Relaxed structures from a DFT study of Au on Si's site next to interstitial H in Si (Fd-3m)

They can include metastable forms and reference structures, such as a clean host or a free molecule. Learned potentials proposed many of the starting structures, and made any amorphous part.

A periodic cell (AuHSi215, charge -1, net moment 1 μB), relaxed in HSE06:
217
Lattice="16.3327 0 0 0 0 16.3327 0 -16.3327 0" pbc="T T T"
Si 0.672 -15.653 0.68
Si 6.12 -15.654 0.682
Si 11.561 -15.651 0.687
Si 3.394 -12.934 0.675
Si 8.84 -12.932 0.682
Si 14.284 -12.926 0.687
Si 0.675 -10.204 0.679
Si 6.118 -10.21 0.68
Si 11.563 -10.209 0.685
Si 3.396 -7.487 0.676
Si 8.841 -7.487 0.683
Si 14.285 -7.501 0.7
Si 0.675 -4.764 0.681
Si 6.117 -4.766 0.679
Si 11.562 -4.767 0.692
Si 3.393 -2.044 0.678
Si 8.828 -2.045 0.696
Si 14.284 -2.043 0.684
Si 4.757 -14.291 2.039
Si 10.203 -14.289 2.047
Si 15.647 -14.29 2.044
Si 2.037 -11.568 2.036
Si 7.481 -11.569 2.043
Si 12.925 -11.566 2.05
Si 4.758 -8.847 2.04
Si 10.204 -8.846 2.046
Si 2.038 -6.126 2.039
Si 7.481 -6.124 2.043
Si 4.758 -3.403 2.038
Si 15.648 -3.403 2.044
Si 2.036 -0.68 2.041
Si 7.482 -0.679 2.044
Si 12.925 -0.679 2.046
Si 15.648 -8.858 2.051
Si 12.927 -6.127 2.052
Si 10.203 -3.403 2.05
Si 3.4 -15.652 3.401
Si 8.844 -15.653 3.406
Si 14.288 -15.652 3.408
Si 0.677 -12.926 3.4
Si 6.12 -12.932 3.402
Si 11.566 -12.93 3.409
Si 3.399 -10.211 3.4
Si 8.843 -10.209 3.405
Si 14.288 -10.209 3.414
Si 0.678 -7.491 3.399
Si 6.121 -7.487 3.403
Si 11.566 -7.487 3.411
Si 3.4 -4.767 3.4
Si 8.846 -4.767 3.408
Si 14.289 -4.763 3.41
Si 0.677 -2.041 3.405
Si 6.134 -2.045 3.39
Si 11.568 -2.042 3.41
Si 4.788 -0.68 4.737
Si 2.036 -14.288 4.761
Si 7.485 -14.289 4.765
Si 12.926 -14.29 4.77
Si 4.761 -11.57 4.763
Si 10.207 -11.567 4.769
Si 15.648 -11.571 4.768
Si 2.039 -8.85 4.761
Si 7.484 -8.846 4.766
Si 12.929 -8.843 4.775
Si 4.762 -6.126 4.765
Si 10.21 -6.123 4.772
Si 15.655 -6.131 4.76
Si 2.044 -3.404 4.76
Si 7.488 -3.403 4.765
Si 12.935 -3.395 4.775
Si 10.207 -0.678 4.769
Si 15.652 -0.678 4.768
Si 6.125 -15.651 6.123
Si 11.57 -15.656 6.132
Si 0.68 -15.645 6.125
Si 3.398 -12.929 6.125
Si 8.847 -12.93 6.128
Si 14.295 -12.934 6.13
Si 0.677 -10.206 6.126
Si 6.123 -10.209 6.125
Si 11.57 -10.208 6.132
Si 3.4 -7.491 6.122
Si 8.849 -7.487 6.128
Si 14.29 -7.476 6.134
Si 0.68 -4.77 6.117
Si 6.13 -4.767 6.124
Si 11.571 -4.757 6.133
Si 3.445 -2.044 6.082
Si 8.848 -2.042 6.13
Si 14.294 -2.032 6.142
Si 2.103 -0.678 7.414
Si 4.764 -14.287 7.486
Si 10.208 -14.29 7.488
Si 15.629 -14.307 7.497
Si 2.035 -11.569 7.487
Si 7.488 -11.566 7.487
Si 12.928 -11.575 7.49
Si 4.762 -8.849 7.486
Si 10.213 -8.843 7.491
Si 15.649 -8.844 7.49
Si 2.045 -6.128 7.482
Si 7.49 -6.127 7.489
Si 12.941 -6.101 7.503
Si 4.77 -3.408 7.479
Si 10.213 -3.395 7.497
Si 15.68 -3.39 7.481
Si 7.484 -0.679 7.487
Si 12.944 -0.656 7.506
Si 0.799 -2.041 8.744
Si 3.402 -15.653 8.837
Si 8.846 -15.652 8.85
Si 0.67 -12.935 8.838
Si 6.125 -12.926 8.846
Si 3.397 -10.207 8.847
Si 8.852 -10.209 8.85
Si 14.288 -10.209 8.85
Si 0.676 -7.479 8.849
Si 6.138 -7.501 8.847
Si 3.438 -4.799 8.843
Si 6.122 -2.043 8.846
Si 14.335 -15.683 8.897
Si 11.568 -12.934 8.857
Si 11.572 -7.476 8.851
Si 8.848 -4.763 8.851
Si 14.302 -4.726 8.864
Si 11.58 -2.032 8.856
Si 2.069 -3.42 10.145
Si 2.034 -14.29 10.199
Si 7.482 -14.29 10.209
Si 12.935 -14.308 10.191
Si 4.762 -11.565 10.208
Si 10.206 -11.571 10.21
Si 15.647 -11.574 10.209
Si 7.489 -8.858 10.21
Si 2.035 -8.844 10.208
Si 12.928 -8.844 10.211
Si 4.784 -6.149 10.207
Si 10.198 -6.131 10.217
Si 15.649 -6.113 10.211
Si 7.482 -3.403 10.21
Si 12.92 -3.39 10.241
Au 15.657 -0.835 10.218
Si 4.758 -0.681 10.204
Si 10.206 -0.678 10.214
H 0.161 -1.941 11.055
Si 3.382 -2.044 11.548
Si 6.118 -15.653 11.567
Si 0.688 -15.611 11.584
Si 11.563 -15.645 11.575
Si 3.399 -12.929 11.561
Si 8.838 -12.926 11.572
Si 14.276 -12.935 11.564
Si 0.673 -10.208 11.567
Si 6.117 -10.204 11.57
Si 11.564 -10.206 11.571
Si 3.391 -7.477 11.569
Si 8.837 -7.491 11.573
Si 14.287 -7.479 11.571
Si 6.119 -4.764 11.57
Si 11.556 -4.769 11.575
Si 0.659 -4.72 11.554
Si 8.843 -2.041 11.572
Si 14.183 -2.041 11.694
Si 4.751 -14.296 12.927
Si 10.199 -14.289 12.931
Si 15.637 -14.29 12.929
Si 2.031 -11.575 12.926
Si 7.474 -11.568 12.931
Si 12.925 -11.569 12.93
Si 10.199 -8.85 12.934
Si 4.75 -8.844 12.929
Si 15.646 -8.844 12.93
Si 2.02 -6.099 12.914
Si 7.477 -6.126 12.933
Si 12.921 -6.128 12.939
Si 4.748 -3.396 12.92
Si 10.198 -3.404 12.939
Si 2.021 -0.674 12.916
Si 7.479 -0.68 12.931
Si 15.583 -3.42 12.964
Si 12.852 -0.678 12.998
Si 3.396 -15.664 14.29
Si 8.839 -15.652 14.295
Si 14.275 -15.652 14.297
Si 0.667 -12.929 14.294
Si 6.113 -12.934 14.289
Si 11.563 -12.929 14.293
Si 3.393 -10.212 14.288
Si 8.838 -10.211 14.294
Si 14.285 -10.207 14.292
Si 0.675 -7.477 14.285
Si 6.114 -7.487 14.291
Si 11.56 -7.491 14.295
Si 3.391 -4.758 14.286
Si 8.838 -4.767 14.295
Si 14.281 -4.799 14.333
Si 0.654 -2.045 14.276
Si 6.115 -2.044 14.288
Si 11.52 -2.044 14.339
Si 2.032 -14.296 15.646
Si 4.755 -11.571 15.65
Si 2.035 -8.844 15.644
Si 4.753 -6.123 15.648
Si 2.026 -3.396 15.643
Si 7.477 -14.291 15.652
Si 12.924 -14.287 15.659
Si 10.201 -11.57 15.655
Si 15.646 -11.565 15.657
Si 7.478 -8.847 15.653
Si 12.924 -8.849 15.657
Si 10.203 -6.126 15.657
Si 15.645 -6.149 15.678
Si 7.476 -3.403 15.653
Si 12.917 -3.408 15.665
Si 4.76 -0.683 15.655
Si 10.175 -0.68 15.683
Si 15.642 -0.681 15.653

A periodic cell (AuHSi215, charge -2), relaxed in HSE06:
217
Lattice="16.3327 0 0 0 0 16.3327 0 -16.3327 0" pbc="T T T"
Si 0.678 -15.651 0.675
Si 6.137 -15.651 0.694
Si 11.569 -15.651 0.68
Si 3.403 -12.928 0.684
Si 8.85 -12.931 0.684
Si 14.29 -12.93 0.68
Si 0.682 -10.194 0.689
Si 6.124 -10.207 0.681
Si 11.57 -10.211 0.684
Si 3.401 -7.48 0.676
Si 8.846 -7.485 0.681
Si 14.29 -7.498 0.694
Si 0.679 -4.755 0.671
Si 6.119 -4.762 0.676
Si 11.567 -4.764 0.684
Si 3.394 -2.04 0.671
Si 8.833 -2.043 0.689
Si 14.29 -2.039 0.675
Si 4.765 -14.29 2.045
Si 10.212 -14.292 2.047
Si 15.652 -14.292 2.042
Si 2.042 -11.565 2.043
Si 7.486 -11.569 2.043
Si 12.931 -11.573 2.047
Si 4.761 -8.844 2.04
Si 10.208 -8.847 2.043
Si 2.039 -6.119 2.034
Si 7.483 -6.122 2.04
Si 12.929 -6.126 2.045
Si 4.758 -3.4 2.034
Si 10.204 -3.403 2.043
Si 15.65 -3.4 2.039
Si 2.039 -0.679 2.039
Si 12.931 -0.68 2.042
Si 15.651 -8.855 2.051
Si 7.494 -0.679 2.051
Si 3.403 -15.652 3.403
Si 8.854 -15.655 3.411
Si 14.293 -15.654 3.408
Si 0.682 -12.929 3.403
Si 6.127 -12.931 3.407
Si 11.574 -12.935 3.411
Si 3.405 -10.208 3.404
Si 8.849 -10.21 3.406
Si 14.293 -10.215 3.411
Si 0.682 -7.493 3.391
Si 6.124 -7.485 3.403
Si 11.57 -7.488 3.407
Si 3.401 -4.762 3.399
Si 8.847 -4.765 3.404
Si 14.291 -4.764 3.403
Si 0.679 -2.04 3.404
Si 6.132 -2.043 3.39
Si 11.569 -2.043 3.403
Si 15.655 -6.144 4.745
Si 4.783 -0.683 4.745
Si 2.036 -14.295 4.767
Si 7.49 -14.292 4.769
Si 12.934 -14.295 4.776
Si 4.764 -11.571 4.768
Si 10.211 -11.572 4.768
Si 15.651 -11.575 4.772
Si 12.931 -8.851 4.769
Si 2.042 -8.847 4.761
Si 7.486 -8.847 4.765
Si 4.762 -6.123 4.763
Si 10.21 -6.125 4.768
Si 2.043 -3.404 4.762
Si 7.486 -3.403 4.761
Si 12.934 -3.397 4.767
Si 10.214 -0.68 4.772
Si 15.653 -0.681 4.773
Si 0.683 -15.653 6.138
Si 6.123 -15.651 6.126
Si 11.582 -15.667 6.139
Si 3.4 -12.932 6.128
Si 8.854 -12.935 6.131
Si 14.306 -12.943 6.139
Si 0.682 -10.207 6.126
Si 6.127 -10.211 6.127
Si 11.574 -10.215 6.131
Si 3.403 -7.488 6.124
Si 8.85 -7.488 6.128
Si 14.29 -7.484 6.126
Si 0.675 -4.789 6.098
Si 6.127 -4.764 6.124
Si 11.571 -4.761 6.128
Si 3.428 -2.036 6.098
Si 8.846 -2.043 6.126
Si 14.292 -2.044 6.138
Si 4.753 -14.298 7.494
Si 10.219 -14.295 7.491
Si 15.632 -14.321 7.517
Si 2.036 -11.571 7.491
Si 7.49 -11.573 7.488
Si 12.934 -11.58 7.491
Si 10.212 -8.851 7.488
Si 4.765 -8.849 7.486
Si 15.652 -8.846 7.488
Si 2.045 -6.124 7.481
Si 7.488 -6.126 7.486
Si 12.937 -6.114 7.494
Si 4.763 -3.406 7.481
Si 10.21 -3.397 7.491
Si 15.678 -3.425 7.452
Si 2.064 -0.706 7.452
Si 7.485 -0.68 7.488
Si 12.96 -0.661 7.517
Si 3.379 -15.654 8.85
Si 0.683 -12.941 8.849
Si 6.123 -12.93 8.847
Si 3.403 -10.207 8.848
Si 0.678 -7.479 8.847
Si 6.136 -7.497 8.848
Si 11.569 -7.484 8.847
Si 8.846 -4.764 8.849
Si 14.293 -4.74 8.85
Si 0.701 -2.062 8.751
Si 6.118 -2.039 8.847
Si 11.581 -2.043 8.849
Si 8.851 -15.654 8.85
Si 14.362 -15.723 8.919
Si 11.582 -12.943 8.863
Si 8.854 -10.215 8.851
Si 14.293 -10.212 8.85
Si 3.422 -4.783 8.851
Si 2.037 -3.398 10.137
Si 2.064 -14.256 10.234
Si 7.485 -14.292 10.209
Si 12.959 -14.32 10.189
Si 10.214 -11.575 10.209
Si 15.653 -11.577 10.21
Si 4.783 -11.549 10.212
Si 7.493 -8.854 10.208
Si 2.039 -8.843 10.207
Si 12.931 -8.846 10.209
Si 4.779 -6.14 10.203
Si 10.188 -6.143 10.212
Si 15.649 -6.112 10.206
Si 7.482 -3.4 10.207
Si 12.895 -3.424 10.234
Si 4.751 -0.677 10.206
Si 10.216 -0.681 10.21
Au 15.733 -0.761 10.291
H 0.332 -1.692 11.223
Si 6.118 -15.651 11.568
Si 11.581 -15.653 11.572
Si 0.702 -15.555 11.592
Si 3.428 -12.902 11.565
Si 8.846 -12.93 11.572
Si 14.292 -12.942 11.572
Si 0.679 -10.208 11.569
Si 6.132 -10.194 11.571
Si 11.569 -10.207 11.572
Si 3.394 -7.475 11.568
Si 8.833 -7.493 11.571
Si 14.29 -7.479 11.568
Si 6.114 -4.755 11.568
Si 11.541 -4.789 11.565
Si 0.66 -4.717 11.55
Si 14.194 -2.063 11.591
Si 3.356 -2.021 11.55
Si 8.847 -2.04 11.569
Si 4.763 -14.285 12.935
Si 10.21 -14.295 12.926
Si 2.043 -11.566 12.933
Si 7.486 -11.565 12.932
Si 12.934 -11.571 12.926
Si 4.758 -8.838 12.929
Si 10.204 -8.847 12.932
Si 15.65 -8.843 12.928
Si 2.02 -6.096 12.91
Si 7.477 -6.119 12.929
Si 12.924 -6.124 12.935
Si 4.735 -3.381 12.91
Si 10.205 -3.404 12.933
Si 15.58 -3.398 12.927
Si 7.482 -0.679 12.928
Si 2.037 -0.609 12.927
Si 15.677 -14.256 12.954
Si 12.895 -0.706 12.953
Si 0.66 -2.021 14.246
Si 3.422 -15.655 14.312
Si 8.846 -15.652 14.293
Si 14.293 -15.654 14.269
Si 0.675 -12.902 14.318
Si 6.127 -12.928 14.293
Si 11.571 -12.932 14.29
Si 3.401 -10.203 14.291
Si 8.847 -10.208 14.294
Si 14.291 -10.207 14.293
Si 0.679 -7.475 14.284
Si 6.119 -7.48 14.29
Si 11.567 -7.488 14.293
Si 3.39 -4.751 14.28
Si 8.842 -4.762 14.291
Si 14.294 -4.783 14.312
Si 6.114 -2.04 14.284
Si 11.541 -2.036 14.318
Si 12.937 -14.298 15.643
Si 2.039 -8.838 15.647
Si 4.754 -6.115 15.644
Si 2.02 -3.381 15.625
Si 7.477 -3.4 15.647
Si 15.649 -0.677 15.641
Si 2.045 -14.285 15.653
Si 7.487 -14.29 15.655
Si 4.762 -11.567 15.652
Si 10.21 -11.571 15.654
Si 15.655 -11.549 15.673
Si 7.483 -8.844 15.651
Si 12.929 -8.848 15.655
Si 10.206 -6.123 15.652
Si 15.646 -6.14 15.669
Si 12.924 -3.406 15.653
Si 4.779 -0.674 15.669
Si 10.188 -0.683 15.672
